Relaxed structures: Im-3m Ta(110) on F-43m ZnTe(110)

17 cells of Ta(110) on 5 of ZnTe(110), with [3-35] along [1-11]; the film is strained by +2.9% and −2.5% in the plane and −0.2% along its normal. The learned potential PET-MAD placed the film on the substrate, for up to three pairs of terminations. DFT then relaxed up to 6 Å on each side of the interface, with the rest of the substrate held and the rest of the film rigid, and the same atoms of each slab alone.

The interface (Ta85Te45Zn45), relaxed in r2SCAN+rVV10:
175
Lattice="-8.606 6.0853 0 -4.303 -12.1707 0 0 0 43.2" pbc="T T F"
Te -6.458 -7.771 7.148
Te -10.761 -1.686 7.148
Te -6.458 -1.685 7.148
Te -2.155 -1.686 7.148
Te -6.458 4.4 7.148
Zn -8.611 -6.551 7.876
Zn -4.308 -6.551 7.876
Zn -8.611 -0.466 7.876
Zn -4.308 -0.466 7.876
Zn -8.611 5.62 7.876
Zn -6.456 -9.112 9.409
Zn -10.759 -3.026 9.409
Zn -6.456 -3.026 9.409
Zn -2.153 -3.026 9.409
Zn -6.456 3.059 9.409
Te -4.306 -10.643 9.514
Te -8.609 -4.557 9.514
Te -4.306 -4.557 9.514
Te -8.609 1.528 9.514
Te -4.306 1.528 9.514
Te -6.454 -7.624 11.617
Te -10.757 -1.538 11.617
Te -6.454 -1.538 11.617
Te -2.151 -1.538 11.617
Te -6.454 4.547 11.617
Zn -8.605 -6.096 11.661
Zn -4.302 -6.096 11.661
Zn -8.605 -0.011 11.661
Zn -4.302 -0.011 11.661
Zn -8.605 6.075 11.661
Te -4.303 -10.649 13.783
Zn -6.454 -9.128 13.783
Te -8.606 -4.564 13.783
Te -4.303 -4.564 13.783
Zn -10.757 -3.043 13.783
Zn -6.454 -3.043 13.783
Zn -2.151 -3.043 13.783
Te -8.606 1.521 13.783
Te -4.303 1.521 13.783
Zn -6.455 3.043 13.783
Te -6.454 -7.607 15.935
Zn -8.606 -6.085 15.935
Zn -4.303 -6.085 15.935
Te -10.757 -1.521 15.935
Te -6.455 -1.521 15.935
Te -2.151 -1.521 15.935
Zn -8.606 0 15.935
Zn -4.303 0 15.935
Zn 0 0 15.935
Te -6.455 4.564 15.935
Te -4.303 -10.649 18.086
Zn -6.454 -9.128 18.086
Te -8.606 -4.564 18.086
Te -4.303 -4.564 18.086
Zn -10.757 -3.043 18.086
Zn -6.454 -3.043 18.086
Zn -2.151 -3.043 18.086
Te -8.606 1.521 18.086
Te -4.303 1.521 18.086
Zn -6.455 3.043 18.086
Zn -4.228 -6.216 20.138
Zn -4.297 -12.144 20.231
Te -10.761 -7.561 20.213
Te -6.457 -7.579 20.208
Te -6.443 -1.493 20.227
Te -2.143 -1.469 20.229
Zn -8.648 -0.069 20.18
Zn -8.607 -6.053 20.251
Te -10.728 -1.657 20.325
Zn -4.303 0.061 20.288
Te -4.256 -4.569 22.171
Zn -6.456 -3.176 22.211
Zn -2.087 -3.122 22.25
Zn -6.339 -9.11 22.32
Te -8.577 1.412 22.333
Zn -6.582 3.082 22.319
Te -4.274 -10.706 22.426
Te -4.319 1.708 22.378
Te -8.598 -4.658 22.482
Zn -10.731 -3.068 22.671
Te -5.847 -7.642 24.582
Te -2.509 -1.83 24.588
Te -10.606 -1.169 24.606
Zn -8.174 -5.929 24.749
Zn -4.071 -5.19 24.658
Te -6.168 -2.092 24.667
Zn -7.852 0.505 24.726
Te -7.444 4.284 24.674
Zn -5.364 -11.26 24.758
Zn -4.431 0.707 24.77
Ta -5.443 -9.438 26.84
Ta -3.98 -6.837 26.778
Ta -5.792 -4.661 26.803
Ta -2.404 -4.295 26.778
Ta -4.229 -2.227 26.771
Ta -0.811 -1.842 26.779
Ta -6.04 -0.036 26.826
Ta -2.655 0.256 26.823
Ta -10.261 -7.483 26.91
Ta -7.303 -7.172 26.947
Ta -12.216 -5.455 26.885
Ta -10.842 -2.962 26.888
Ta -7.667 -2.578 26.922
Ta -7.658 2.152 26.868
Ta -9.246 -0.32 26.976
Ta -4.417 2.4 26.972
Ta -9.035 -4.987 27.07
Ta -4.069 -4.497 29.086
Ta -5.862 -2.37 29.126
Ta -2.548 -2.012 29.131
Ta -4.326 0.12 29.136
Ta -1.023 0.47 29.14
Ta -9.392 1.949 29.132
Ta -7.073 -9.546 29.153
Ta -3.838 -9.175 29.155
Ta -5.569 -7.012 29.153
Ta -2.344 -6.628 29.159
Ta -10.678 -5.214 29.237
Ta -7.336 -4.846 29.198
Ta -9.184 -2.699 29.217
Ta -7.61 -0.191 29.195
Ta -6.083 2.298 29.174
Ta -7.838 4.444 29.169
Ta -8.852 -7.363 29.255
Ta -5.461 -9.334 31.484
Ta -10.524 -7.544 31.484
Ta -7.233 -7.186 31.484
Ta -3.943 -6.828 31.484
Ta -12.295 -5.396 31.484
Ta -9.005 -5.038 31.484
Ta -5.714 -4.68 31.484
Ta -2.424 -4.322 31.484
Ta -10.777 -2.89 31.484
Ta -7.486 -2.532 31.484
Ta -4.196 -2.174 31.484
Ta -0.905 -1.816 31.484
Ta -9.258 -0.385 31.484
Ta -5.968 -0.027 31.484
Ta -2.677 0.331 31.484
Ta -7.739 2.121 31.484
Ta -4.449 2.479 31.484
Ta -7.107 -9.512 33.842
Ta -3.817 -9.154 33.842
Ta -8.879 -7.364 33.842
Ta -5.589 -7.006 33.842
Ta -10.651 -5.216 33.842
Ta -7.36 -4.858 33.842
Ta -4.07 -4.5 33.842
Ta -9.132 -2.71 33.842
Ta -5.842 -2.352 33.842
Ta -2.551 -1.994 33.842
Ta -10.904 -0.563 33.842
Ta -7.614 -0.205 33.842
Ta -4.323 0.153 33.842
Ta -1.033 0.511 33.842
Ta -9.385 1.943 33.842
Ta -6.095 2.301 33.842
Ta -7.867 4.449 33.842
Ta -5.465 -9.335 36.042
Ta -10.528 -7.545 36.042
Ta -7.237 -7.187 36.042
Ta -3.947 -6.829 36.042
Ta -12.299 -5.397 36.042
Ta -9.009 -5.039 36.042
Ta -5.718 -4.682 36.042
Ta -2.428 -4.324 36.042
Ta -10.781 -2.892 36.042
Ta -7.49 -2.534 36.042
Ta -4.2 -2.176 36.042
Ta -0.909 -1.818 36.042
Ta -9.262 -0.386 36.042
Ta -5.972 -0.028 36.042
Ta -2.681 0.33 36.042
Ta -7.743 2.12 36.042
Ta -4.453 2.478 36.042

The strained slab of Im-3m Ta(110) alone (Ta85), relaxed in r2SCAN+rVV10:
85
Lattice="-8.606 6.0853 0 -4.303 -12.1707 0 0 0 22.4" pbc="T T F"
Ta -5.442 -9.316 6.646
Ta -10.504 -7.526 6.646
Ta -7.215 -7.169 6.646
Ta -3.924 -6.811 6.646
Ta -12.278 -5.379 6.646
Ta -8.986 -5.021 6.646
Ta -5.696 -4.663 6.646
Ta -2.406 -4.305 6.646
Ta -10.758 -2.873 6.646
Ta -7.467 -2.516 6.646
Ta -4.176 -2.157 6.646
Ta -0.887 -1.8 6.646
Ta -9.239 -0.367 6.646
Ta -5.949 -0.01 6.646
Ta -2.657 0.349 6.646
Ta -7.72 2.138 6.646
Ta -4.431 2.495 6.646
Ta -7.088 -9.497 8.87
Ta -3.798 -9.139 8.87
Ta -8.86 -7.349 8.87
Ta -5.57 -6.991 8.87
Ta -10.632 -5.201 8.869
Ta -7.341 -4.843 8.87
Ta -4.051 -4.485 8.87
Ta -9.113 -2.695 8.87
Ta -5.822 -2.337 8.87
Ta -2.532 -1.979 8.87
Ta -10.885 -0.547 8.87
Ta -7.594 -0.19 8.87
Ta -4.304 0.168 8.87
Ta -1.013 0.526 8.87
Ta -9.366 1.958 8.869
Ta -6.076 2.316 8.87
Ta -7.848 4.464 8.869
Ta -5.442 -9.318 11.201
Ta -10.505 -7.529 11.201
Ta -7.214 -7.171 11.201
Ta -3.924 -6.813 11.201
Ta -12.276 -5.381 11.201
Ta -8.986 -5.023 11.201
Ta -5.695 -4.665 11.201
Ta -2.405 -4.307 11.201
Ta -10.758 -2.875 11.201
Ta -7.467 -2.517 11.201
Ta -4.177 -2.159 11.201
Ta -0.886 -1.801 11.201
Ta -9.239 -0.369 11.201
Ta -5.948 -0.011 11.201
Ta -2.658 0.347 11.201
Ta -7.72 2.136 11.201
Ta -4.43 2.494 11.201
Ta -7.088 -9.496 13.559
Ta -3.798 -9.138 13.559
Ta -8.86 -7.349 13.559
Ta -5.57 -6.991 13.559
Ta -10.632 -5.201 13.559
Ta -7.341 -4.843 13.559
Ta -4.051 -4.485 13.559
Ta -9.113 -2.695 13.559
Ta -5.823 -2.337 13.559
Ta -2.532 -1.979 13.559
Ta -10.885 -0.547 13.559
Ta -7.594 -0.189 13.559
Ta -4.304 0.169 13.559
Ta -1.014 0.527 13.559
Ta -9.366 1.958 13.559
Ta -6.076 2.317 13.559
Ta -7.848 4.464 13.559
Ta -5.446 -9.32 15.759
Ta -10.509 -7.53 15.759
Ta -7.218 -7.172 15.759
Ta -3.927 -6.814 15.759
Ta -12.28 -5.382 15.759
Ta -8.99 -5.024 15.759
Ta -5.699 -4.666 15.759
Ta -2.409 -4.308 15.759
Ta -10.762 -2.876 15.759
Ta -7.471 -2.518 15.759
Ta -4.181 -2.16 15.759
Ta -0.89 -1.802 15.759
Ta -9.243 -0.371 15.759
Ta -5.952 -0.013 15.759
Ta -2.662 0.345 15.759
Ta -7.724 2.135 15.759
Ta -4.434 2.493 15.759
